Relaxed crystal structures

RbGaO2 (I-42d), relaxed in r2SCAN:
{"group": "I-42d", "cell": {"a": 5.79, "c": 7.785}, "sites": [["Rb", "4b", 0, 0, 0.5], ["Ga", "4a", 0, 0, 0], ["O", "8d", 0.105, 0.25, 0.125]]}

CsBO2 (Cmc21), relaxed in r2SCAN:
{"group": "Cmc2_1", "cell": {"a": 4.405, "b": 14.984, "c": 4.482}, "sites": [["Cs", "4a", 0, 0.6617, 0.939], ["B", "4a", 0, 0.0481, 0.4025], ["O", "4a", 0, 0.0261, 0.0932], ["O", "4a", 0, 0.1333, 0.4776]]}

CsInO2 (I-42d), relaxed in r2SCAN:
{"group": "I-42d", "cell": {"a": 6.343, "c": 8.387}, "sites": [["Cs", "4b", 0, 0, 0.5], ["In", "4a", 0, 0, 0], ["O", "8d", 0.1246, 0.25, 0.125]]}

CsYO2 (I-42d), relaxed in r2SCAN:
{"group": "I-42d", "cell": {"a": 6.406, "c": 9.229}, "sites": [["Cs", "4b", 0, 0, 0.5], ["Y", "4a", 0, 0, 0], ["O", "8d", 0.1287, 0.25, 0.125]]}

CsYO2 (P63/mmc), relaxed in r2SCAN:
{"group": "P6_3/mmc", "cell": {"a": 3.538, "c": 13.671}, "sites": [["Cs", "2d", "1/3", "2/3", 0.75], ["Y", "2a", 0, 0, 0], ["O", "4f", "1/3", "2/3", 0.0819]]}

CsRbO2 (Pmmn), relaxed in r2SCAN:
{"group": "Pmmn", "origin": 1, "cell": {"a": 4.277, "b": 6.252, "c": 7.294}, "sites": [["Cs", "2a", 0, 0, 0.0062], ["Rb", "2a", 0, 0, 0.4978], ["O", "4e", 0, 0.3799, 0.7361]]}

CsRbO2 (P63/mmc), relaxed in r2SCAN:
{"group": "P6_3/mmc", "cell": {"a": 4.622, "c": 10.168}, "sites": [["Cs", "2a", 0, 0, 0], ["Rb", "2c", "1/3", "2/3", 0.25], ["O", "4f", "1/3", "2/3", 0.6753]]}

CsRbO2 (C2/c), relaxed in r2SCAN:
{"group": "C2/c", "cell": {"a": 7.353, "b": 7.536, "c": 7.088, "beta": 94.87}, "sites": [["Cs", "4e", 0, 0.0957, 0.25], ["Rb", "4e", 0, 0.5863, 0.25], ["O", "8f", 0.2585, 0.3302, 0.0627]]}
